Relaxed surfaces of Sc2Mg4Co (I4/mmm)

Miller indices refer to the conventional cell with roughly a = 3.2 Å, c = 28.2 Å. A slab's termination, or an adsorbate's site, needn't be the most stable one. Unless it was free, the lattice is the bulk crystal's, which may come from another functional.

A (001) slab with H added as an adsorbate (Co8HMg32Sc16, net moment 0.1 μB), relaxed in r2SCAN with the first 28 atoms held:
57
Lattice="6.4672 0 0 0 6.4672 0 0 0 40.623" pbc="T T F"
Mg 1.617 1.617 6.317
Mg 4.85 1.617 6.317
Mg 1.617 4.85 6.317
Mg 4.85 4.85 6.317
Mg 0 0 8.351
Mg 3.234 0 8.351
Mg 0 3.234 8.351
Mg 3.234 3.234 8.351
Sc 1.617 1.617 10.618
Sc 4.85 1.617 10.618
Sc 1.617 4.85 10.618
Sc 4.85 4.85 10.618
Co 0 0 12.112
Co 3.234 0 12.112
Co 0 3.234 12.112
Co 3.234 3.234 12.112
Sc 1.617 1.617 13.614
Sc 4.85 1.617 13.614
Sc 1.617 4.85 13.614
Sc 4.85 4.85 13.614
Mg 0 0 15.926
Mg 3.234 0 15.926
Mg 0 3.234 15.926
Mg 3.234 3.234 15.926
Mg 1.617 1.617 18.015
Mg 4.85 1.617 18.015
Mg 1.617 4.85 18.015
Mg 4.85 4.85 18.015
Mg 3.235 0 20.121
Mg 6.465 0 20.121
Mg 3.235 3.234 20.122
Mg 6.465 3.234 20.122
Mg 1.617 1.617 22.224
Mg 4.85 1.619 22.229
Mg 4.85 4.849 22.229
Mg 1.617 4.851 22.224
Sc 0.003 0 24.54
Sc 3.23 0 24.54
Sc 0.004 3.234 24.54
Sc 3.229 3.234 24.54
Co 1.617 1.62 26.039
Co 4.85 1.621 26.014
Co 1.617 4.848 26.039
Co 4.85 4.847 26.014
Sc 3.246 0 27.521
Sc 6.455 0 27.521
Sc 3.244 3.234 27.531
Sc 6.457 3.234 27.531
Mg 1.617 1.615 29.798
Mg 1.617 4.853 29.798
Mg 4.85 1.576 29.894
Mg 4.85 4.891 29.894
Mg 0.023 3.234 31.802
Mg 3.21 3.234 31.802
Mg 0.106 0 32.065
Mg 3.128 0 32.065
H 1.617 0 33.22

A (001) slab with CH3 added as an adsorbate (CCo8H3Mg32Sc16, net moment 0.1 μB), relaxed in r2SCAN with the first 28 atoms held:
60
Lattice="6.4672 0 0 0 6.4672 0 0 0 40.623" pbc="T T F"
Mg 1.617 1.617 6.317
Mg 4.85 1.617 6.317
Mg 1.617 4.85 6.317
Mg 4.85 4.85 6.317
Mg 0 0 8.351
Mg 3.234 0 8.351
Mg 0 3.234 8.351
Mg 3.234 3.234 8.351
Sc 1.617 1.617 10.618
Sc 4.85 1.617 10.618
Sc 1.617 4.85 10.618
Sc 4.85 4.85 10.618
Co 0 0 12.112
Co 3.234 0 12.112
Co 0 3.234 12.112
Co 3.234 3.234 12.112
Sc 1.617 1.617 13.614
Sc 4.85 1.617 13.614
Sc 1.617 4.85 13.614
Sc 4.85 4.85 13.614
Mg 0 0 15.926
Mg 3.234 0 15.926
Mg 0 3.234 15.926
Mg 3.234 3.234 15.926
Mg 1.617 1.617 18.015
Mg 4.85 1.617 18.015
Mg 1.617 4.85 18.015
Mg 4.85 4.85 18.015
Mg 0 0.002 20.123
Mg 3.234 0.002 20.122
Mg 0 3.232 20.123
Mg 3.234 3.232 20.122
Mg 1.62 1.617 22.235
Mg 4.848 1.617 22.235
Mg 1.618 4.85 22.228
Mg 4.849 4.85 22.227
Sc 0 3.238 24.541
Sc 3.234 3.238 24.549
Sc 0 6.463 24.541
Sc 3.234 6.462 24.549
Co 1.621 1.617 26.018
Co 4.846 1.617 26.018
Co 1.62 4.85 26.046
Co 4.846 4.85 26.047
Sc 0 0.014 27.519
Sc 3.233 0.013 27.544
Sc 0 3.219 27.519
Sc 3.233 3.22 27.544
Mg 1.6 4.85 29.799
Mg 4.865 4.85 29.798
Mg 1.56 1.617 29.902
Mg 4.909 1.617 29.904
Mg 3.233 3.252 31.779
Mg 3.233 6.448 31.779
Mg 6.464 3.389 32.079
Mg 6.464 6.312 32.079
C 0.013 4.85 33.856
H 0.582 4.003 34.274
H 0.582 5.698 34.274
H 5.513 4.85 34.368
